Relaxed structures from a DFT study of PCl3 adsorbed on amorphous Al2O3 with 7.2 OH per nm²

They can include metastable forms and reference structures, such as a clean host or a free molecule. Learned potentials proposed many of the starting structures, and made any amorphous part.

A slab (Al36Cl3H14O61P), relaxed in r2SCAN+rVV10 with the first 52 atoms held:
115
Lattice="10.3634 0 0 -0.0736 10.699 0 0 0 33" pbc="T T F"
H 0.559 4.656 5
H 9.607 0.713 5.199
H 5.632 10.403 5.731
O 0.467 5.129 5.829
O 9.748 10.666 5.761
H 9.216 6.821 6.071
O 5.081 10.394 6.52
H 5.85 3.325 6.611
H 1.074 0.032 6.696
O 8.667 6.339 6.703
O 9.895 2.857 6.856
O 7.309 9.059 6.923
O 7.394 1.112 7.008
O 5.21 2.731 7.013
O 2.407 3.369 7.13
Al 9.449 4.684 7.081
Al 1.776 5.05 7.104
O 2.843 6.349 7.106
Al 8.641 10.293 7.097
O 1.708 0.529 7.281
Al 1.059 2.227 7.485
Al 5.694 1.061 7.626
O 7.882 4.029 7.639
O 9.609 8.793 7.656
Al 5.698 9.097 7.78
Al 8.473 2.212 7.85
Al 8.071 7.673 7.858
O 3.776 9.044 8.201
Al 3.864 3.176 8.336
O 0.419 4.942 8.326
O 9.387 0.712 8.424
Al 3.141 7.388 8.432
O 4.031 1.361 8.509
O 6.329 7.542 8.528
Al 2.936 10.63 8.5
O 5.972 10.427 8.972
Al 6.879 4.149 9.114
O 0.801 2.328 9.245
O 5.134 4.168 9.174
Al 10.305 8.272 9.16
O 1.593 7.613 9.329
O 9.011 7.104 9.36
O 7.605 2.534 9.503
O 2.728 4.054 9.619
Al 0.226 0.58 9.739
O 4.096 6.629 9.674
Al 0.954 4.024 9.782
O 1.936 10.629 9.955
O 7.274 5.504 10.122
Al 5.875 6.843 10.183
O 9.971 9.604 10.252
Al 4.009 4.947 10.604
Al 5.891 10.122 10.642
Al 8.893 5.937 10.7
O 10.052 4.548 10.949
Al 8.02 1.815 11.085
Al 1.986 7.262 11.084
O 9.747 1.323 11.218
O 6.374 8.448 11.191
O 4.391 10.532 11.499
O 6.9 0.55 11.572
O 2.476 5.645 11.573
O 5.233 5.972 11.622
O 0.261 7.414 11.658
Al 2.556 10.388 11.687
O 4.515 3.568 11.763
Al 10.095 9.118 11.897
O 2.732 8.528 12.063
O 7.645 3.12 12.186
O 2.312 1.42 12.325
O 8.607 5.925 12.511
O 0.882 10.218 12.531
Al 0.41 1.198 12.714
Al 3.497 2.584 12.825
Al 6.015 3.335 12.772
Al 9.665 4.362 12.802
Al 7.062 8.505 12.872
O 8.813 8.617 12.962
Al 5.339 0.226 13.05
O 0.293 2.914 13.323
Al 2.264 5.35 13.319
Al 5.123 6.141 13.327
O 5.08 1.911 13.482
O 0.543 5.506 13.532
Al 9.953 7.034 13.461
H 1.231 3.248 13.652
O 2.622 3.729 13.795
O 6.485 7.145 13.806
O 6.625 9.992 13.785
O 6.045 4.713 13.912
O 3.487 6.566 13.884
Al 2.84 8.334 13.941
O 3.892 9.97 13.905
O 9.437 0.906 13.963
Al 7.635 5.631 14.095
O 0.97 8.04 14.167
O 8.651 4.14 14.349
Al 8.046 10.646 14.661
Al 9.159 2.51 14.833
O 8.849 6.736 14.944
H 3.912 10.075 14.875
H 0.815 8.391 15.053
O 7.612 1.563 15.35
H 8.571 7.583 15.351
O 2.965 8.635 15.692
H 6.827 1.825 15.837
O 8.499 9.406 15.787
O 10.215 2.534 16.213
H 2.938 7.917 16.322
P 2.337 1.674 16.433
H 8.923 9.652 16.611
Cl 4.374 1.067 16.707
H 10.323 3.368 16.673
Cl 2.53 3.516 17.343
Cl 1.529 0.545 17.942

A slab (Al36Cl3H14O61P), relaxed in r2SCAN+rVV10 with the first 52 atoms held:
115
Lattice="10.3634 0 0 -0.0736 10.699 0 0 0 33" pbc="T T F"
H 0.559 4.656 5
H 9.607 0.713 5.199
H 5.632 10.403 5.731
O 0.467 5.129 5.829
O 9.748 10.666 5.761
H 9.216 6.821 6.071
O 5.081 10.394 6.52
H 5.85 3.325 6.611
H 1.074 0.032 6.696
O 8.667 6.339 6.703
O 9.895 2.857 6.856
O 7.309 9.059 6.923
O 7.394 1.112 7.008
O 5.21 2.731 7.013
O 2.407 3.369 7.13
Al 9.449 4.684 7.081
Al 1.776 5.05 7.104
O 2.843 6.349 7.106
Al 8.641 10.293 7.097
O 1.708 0.529 7.281
Al 1.059 2.227 7.485
Al 5.694 1.061 7.626
O 7.882 4.029 7.639
O 9.609 8.793 7.656
Al 5.698 9.097 7.78
Al 8.473 2.212 7.85
Al 8.071 7.673 7.858
O 3.776 9.044 8.201
Al 3.864 3.176 8.336
O 0.419 4.942 8.326
O 9.387 0.712 8.424
Al 3.141 7.388 8.432
O 4.031 1.361 8.509
O 6.329 7.542 8.528
Al 2.936 10.63 8.5
O 5.972 10.427 8.972
Al 6.879 4.149 9.114
O 0.801 2.328 9.245
O 5.134 4.168 9.174
Al 10.305 8.272 9.16
O 1.593 7.613 9.329
O 9.011 7.104 9.36
O 7.605 2.534 9.503
O 2.728 4.054 9.619
Al 0.226 0.58 9.739
O 4.096 6.629 9.674
Al 0.954 4.024 9.782
O 1.936 10.629 9.955
O 7.274 5.504 10.122
Al 5.875 6.843 10.183
O 9.971 9.604 10.252
Al 4.009 4.947 10.604
Al 5.887 10.121 10.64
Al 8.893 5.936 10.7
O 10.051 4.543 10.952
Al 8.021 1.815 11.087
Al 1.987 7.266 11.08
O 9.748 1.321 11.228
O 6.373 8.45 11.192
O 4.387 10.538 11.495
O 6.891 0.553 11.571
O 2.473 5.648 11.565
O 5.233 5.972 11.619
O 0.265 7.418 11.658
Al 2.552 10.395 11.683
O 4.514 3.565 11.768
Al 10.098 9.121 11.897
O 2.732 8.533 12.057
O 7.646 3.12 12.185
O 2.306 1.427 12.313
O 8.606 5.929 12.508
O 0.881 10.22 12.54
Al 0.407 1.198 12.735
Al 3.498 2.576 12.831
Al 6.016 3.334 12.775
Al 9.656 4.359 12.805
Al 7.066 8.508 12.873
Al 5.353 0.227 13.037
O 8.818 8.613 12.959
Al 2.259 5.357 13.307
Al 5.125 6.139 13.324
O 0.287 2.913 13.36
O 5.082 1.906 13.488
O 0.539 5.505 13.528
Al 9.955 7.037 13.459
H 1.229 3.255 13.658
O 2.621 3.737 13.784
O 6.483 7.149 13.805
O 6.634 9.997 13.781
O 6.049 4.716 13.905
O 3.488 6.561 13.875
Al 2.851 8.326 13.929
O 3.93 9.938 13.898
O 9.432 0.92 13.989
Al 7.633 5.64 14.092
O 0.984 8.034 14.168
O 8.639 4.149 14.345
Al 8.033 10.665 14.675
Al 9.14 2.527 14.858
O 8.85 6.745 14.942
H 3.953 10.009 14.87
H 0.853 8.34 15.074
O 7.568 1.585 15.33
H 8.567 7.591 15.346
O 2.991 8.606 15.687
Cl 2.356 1.144 15.803
H 6.778 1.864 15.797
O 8.463 9.421 15.804
O 10.086 2.599 16.317
H 3.047 7.867 16.291
P 2.32 3.059 16.598
H 8.938 9.654 16.603
Cl 4.416 3.358 16.703
H 9.828 3.255 16.967
Cl 1.988 2.607 18.59

A slab (Al36Cl3H14O61P), relaxed in r2SCAN+rVV10 with the first 52 atoms held:
115
Lattice="10.3634 0 0 -0.0736 10.699 0 0 0 33" pbc="T T F"
H 0.559 4.656 5
H 9.607 0.713 5.199
H 5.632 10.403 5.731
O 0.467 5.129 5.829
O 9.748 10.666 5.761
H 9.216 6.821 6.071
O 5.081 10.394 6.52
H 5.85 3.325 6.611
H 1.074 0.032 6.696
O 8.667 6.339 6.703
O 9.895 2.857 6.856
O 7.309 9.059 6.923
O 7.394 1.112 7.008
O 5.21 2.731 7.013
O 2.407 3.369 7.13
Al 9.449 4.684 7.081
Al 1.776 5.05 7.104
O 2.843 6.349 7.106
Al 8.641 10.293 7.097
O 1.708 0.529 7.281
Al 1.059 2.227 7.485
Al 5.694 1.061 7.626
O 7.882 4.029 7.639
O 9.609 8.793 7.656
Al 5.698 9.097 7.78
Al 8.473 2.212 7.85
Al 8.071 7.673 7.858
O 3.776 9.044 8.201
Al 3.864 3.176 8.336
O 0.419 4.942 8.326
O 9.387 0.712 8.424
Al 3.141 7.388 8.432
O 4.031 1.361 8.509
O 6.329 7.542 8.528
Al 2.936 10.63 8.5
O 5.972 10.427 8.972
Al 6.879 4.149 9.114
O 0.801 2.328 9.245
O 5.134 4.168 9.174
Al 10.305 8.272 9.16
O 1.593 7.613 9.329
O 9.011 7.104 9.36
O 7.605 2.534 9.503
O 2.728 4.054 9.619
Al 0.226 0.58 9.739
O 4.096 6.629 9.674
Al 0.954 4.024 9.782
O 1.936 10.629 9.955
O 7.274 5.504 10.122
Al 5.875 6.843 10.183
O 9.971 9.604 10.252
Al 4.009 4.947 10.604
Al 5.891 10.123 10.643
Al 8.892 5.935 10.7
O 10.048 4.542 10.948
Al 8.022 1.815 11.085
Al 1.988 7.263 11.083
O 9.748 1.322 11.221
O 6.372 8.448 11.191
O 4.388 10.53 11.503
O 6.897 0.555 11.57
O 2.477 5.646 11.573
O 5.233 5.971 11.619
O 0.264 7.417 11.66
Al 2.551 10.387 11.688
O 4.529 3.559 11.753
Al 10.091 9.117 11.896
O 2.733 8.529 12.063
O 7.658 3.122 12.188
O 2.307 1.419 12.327
O 8.604 5.924 12.51
O 0.878 10.214 12.535
Al 0.402 1.192 12.722
Al 3.502 2.581 12.809
Al 6.024 3.33 12.773
Al 9.65 4.351 12.801
Al 7.061 8.502 12.872
O 8.812 8.613 12.96
Al 5.333 0.223 13.051
O 0.288 2.906 13.344
Al 2.26 5.357 13.322
Al 5.126 6.136 13.324
O 5.078 1.908 13.485
O 0.536 5.496 13.518
Al 9.957 7.029 13.459
H 1.219 3.246 13.653
O 2.639 3.735 13.776
O 6.484 7.144 13.808
O 6.615 9.988 13.78
O 6.051 4.712 13.903
O 3.493 6.566 13.876
Al 2.844 8.326 13.936
O 3.878 9.985 13.914
O 9.427 0.907 13.971
Al 7.636 5.633 14.098
O 0.985 8.023 14.176
O 8.646 4.141 14.354
Al 8.028 10.655 14.662
Al 9.148 2.512 14.853
O 8.852 6.741 14.942
H 3.884 10.038 14.888
H 0.868 8.281 15.099
O 7.575 1.576 15.322
H 8.568 7.588 15.346
O 2.991 8.602 15.696
H 6.786 1.857 15.793
O 8.45 9.414 15.797
O 10.159 2.517 16.263
H 3.135 7.862 16.285
P 2.536 2.843 16.533
H 8.922 9.651 16.596
Cl 4.625 3.151 16.7
Cl 1.956 4.831 16.741
H 10.021 3.224 16.896
Cl 2.18 2.18 18.451

A slab (Al36Cl3H14O61P), relaxed in r2SCAN+rVV10 with the first 52 atoms held:
115
Lattice="10.3634 0 0 -0.0736 10.699 0 0 0 33" pbc="T T F"
H 0.559 4.656 5
H 9.607 0.713 5.199
H 5.632 10.403 5.731
O 0.467 5.129 5.829
O 9.748 10.666 5.761
H 9.216 6.821 6.071
O 5.081 10.394 6.52
H 5.85 3.325 6.611
H 1.074 0.032 6.696
O 8.667 6.339 6.703
O 9.895 2.857 6.856
O 7.309 9.059 6.923
O 7.394 1.112 7.008
O 5.21 2.731 7.013
O 2.407 3.369 7.13
Al 9.449 4.684 7.081
Al 1.776 5.05 7.104
O 2.843 6.349 7.106
Al 8.641 10.293 7.097
O 1.708 0.529 7.281
Al 1.059 2.227 7.485
Al 5.694 1.061 7.626
O 7.882 4.029 7.639
O 9.609 8.793 7.656
Al 5.698 9.097 7.78
Al 8.473 2.212 7.85
Al 8.071 7.673 7.858
O 3.776 9.044 8.201
Al 3.864 3.176 8.336
O 0.419 4.942 8.326
O 9.387 0.712 8.424
Al 3.141 7.388 8.432
O 4.031 1.361 8.509
O 6.329 7.542 8.528
Al 2.936 10.63 8.5
O 5.972 10.427 8.972
Al 6.879 4.149 9.114
O 0.801 2.328 9.245
O 5.134 4.168 9.174
Al 10.305 8.272 9.16
O 1.593 7.613 9.329
O 9.011 7.104 9.36
O 7.605 2.534 9.503
O 2.728 4.054 9.619
Al 0.226 0.58 9.739
O 4.096 6.629 9.674
Al 0.954 4.024 9.782
O 1.936 10.629 9.955
O 7.274 5.504 10.122
Al 5.875 6.843 10.183
O 9.971 9.604 10.252
Al 4.009 4.947 10.604
Al 5.884 10.122 10.641
Al 8.893 5.934 10.701
O 10.053 4.544 10.952
Al 8.014 1.815 11.087
Al 1.988 7.265 11.083
O 9.742 1.326 11.212
O 6.37 8.45 11.195
O 4.385 10.537 11.497
O 6.885 0.555 11.575
O 2.478 5.647 11.573
O 5.234 5.971 11.62
O 0.266 7.415 11.66
Al 2.549 10.395 11.69
O 4.518 3.564 11.756
Al 10.095 9.118 11.897
O 2.729 8.533 12.063
O 7.638 3.128 12.175
O 2.301 1.427 12.317
O 8.61 5.922 12.512
O 0.872 10.224 12.541
Al 0.384 1.2 12.719
Al 3.494 2.581 12.807
Al 6.015 3.338 12.772
Al 9.662 4.351 12.808
Al 7.065 8.51 12.876
Al 5.346 0.23 13.042
O 8.815 8.609 12.958
O 0.304 2.912 13.333
Al 2.266 5.359 13.317
Al 5.13 6.148 13.323
O 5.073 1.913 13.485
O 0.545 5.5 13.533
Al 9.957 7.03 13.459
H 1.224 3.24 13.659
O 2.654 3.742 13.8
O 6.49 7.148 13.808
O 6.623 9.996 13.789
O 9.377 0.936 13.931
O 6.047 4.719 13.909
O 3.494 6.569 13.883
Al 2.845 8.336 13.938
O 3.891 9.977 13.898
Al 7.642 5.629 14.098
O 0.981 8.032 14.17
O 8.647 4.13 14.344
Al 8.033 10.66 14.679
Al 9.139 2.512 14.896
O 8.856 6.736 14.942
H 3.888 10.079 14.867
H 0.836 8.348 15.071
H 8.576 7.582 15.35
O 7.594 1.555 15.406
O 2.986 8.626 15.693
O 8.495 9.407 15.787
H 7.044 1.758 16.168
P 4.085 3.272 16.187
Cl 3.017 1.515 16.279
O 10.099 2.474 16.311
H 3.022 7.887 16.299
H 0.313 3.191 16.569
H 8.939 9.647 16.602
Cl 2.769 4.553 17.153
Cl 5.446 2.916 17.748

A slab (Al36Cl3H14O61P), relaxed in r2SCAN+rVV10 with the first 52 atoms held:
115
Lattice="10.3634 0 0 -0.0736 10.699 0 0 0 33" pbc="T T F"
H 0.559 4.656 5
H 9.607 0.713 5.199
H 5.632 10.403 5.731
O 0.467 5.129 5.829
O 9.748 10.666 5.761
H 9.216 6.821 6.071
O 5.081 10.394 6.52
H 5.85 3.325 6.611
H 1.074 0.032 6.696
O 8.667 6.339 6.703
O 9.895 2.857 6.856
O 7.309 9.059 6.923
O 7.394 1.112 7.008
O 5.21 2.731 7.013
O 2.407 3.369 7.13
Al 9.449 4.684 7.081
Al 1.776 5.05 7.104
O 2.843 6.349 7.106
Al 8.641 10.293 7.097
O 1.708 0.529 7.281
Al 1.059 2.227 7.485
Al 5.694 1.061 7.626
O 7.882 4.029 7.639
O 9.609 8.793 7.656
Al 5.698 9.097 7.78
Al 8.473 2.212 7.85
Al 8.071 7.673 7.858
O 3.776 9.044 8.201
Al 3.864 3.176 8.336
O 0.419 4.942 8.326
O 9.387 0.712 8.424
Al 3.141 7.388 8.432
O 4.031 1.361 8.509
O 6.329 7.542 8.528
Al 2.936 10.63 8.5
O 5.972 10.427 8.972
Al 6.879 4.149 9.114
O 0.801 2.328 9.245
O 5.134 4.168 9.174
Al 10.305 8.272 9.16
O 1.593 7.613 9.329
O 9.011 7.104 9.36
O 7.605 2.534 9.503
O 2.728 4.054 9.619
Al 0.226 0.58 9.739
O 4.096 6.629 9.674
Al 0.954 4.024 9.782
O 1.936 10.629 9.955
O 7.274 5.504 10.122
Al 5.875 6.843 10.183
O 9.971 9.604 10.252
Al 4.009 4.947 10.604
Al 5.881 10.12 10.641
Al 8.892 5.931 10.711
O 10.067 4.553 10.96
Al 8.016 1.808 11.089
Al 1.991 7.282 11.078
O 9.738 1.31 11.212
O 6.365 8.448 11.192
O 4.381 10.547 11.498
O 6.883 0.547 11.578
O 2.477 5.657 11.563
O 5.234 5.972 11.616
O 0.28 7.44 11.672
Al 2.546 10.397 11.685
O 4.505 3.585 11.785
Al 10.096 9.144 11.903
O 2.752 8.533 12.062
O 7.631 3.094 12.205
O 2.291 1.448 12.28
O 8.62 5.93 12.521
O 0.894 10.234 12.531
Al 0.391 1.219 12.731
Al 3.515 2.537 12.778
Al 6.018 3.338 12.792
Al 9.701 4.359 12.833
Al 7.069 8.503 12.869
Al 5.348 0.225 13.041
O 8.816 8.621 12.957
Al 2.257 5.415 13.296
Al 5.144 6.146 13.319
O 0.174 2.875 13.395
O 5.066 1.908 13.488
O 0.557 5.522 13.542
Al 9.959 7.052 13.455
O 2.612 3.734 13.753
O 6.495 7.149 13.811
O 6.604 9.976 13.786
H 1.695 3.352 13.903
O 6.038 4.717 13.909
O 3.506 6.557 13.874
Al 2.86 8.345 13.935
O 3.873 10.004 13.904
O 9.417 0.809 13.958
Al 7.636 5.645 14.141
O 1.005 8.042 14.177
O 8.647 4.174 14.372
Al 9.163 2.496 14.678
Al 8.009 10.635 14.682
O 8.878 6.774 14.939
H 3.88 10.083 14.876
H 0.901 8.262 15.113
O 7.585 1.604 15.252
H 8.578 7.608 15.357
O 3.048 8.573 15.69
Cl 2.16 1.335 15.848
H 6.902 1.932 15.839
O 8.37 9.404 15.847
O 9.949 2.547 16.293
H 3.167 7.817 16.264
H 8.88 9.601 16.632
H 8.483 4.722 16.689
Cl 1.711 4.44 16.771
P 0.884 2.51 17.117
Cl 7.288 4.985 17.098
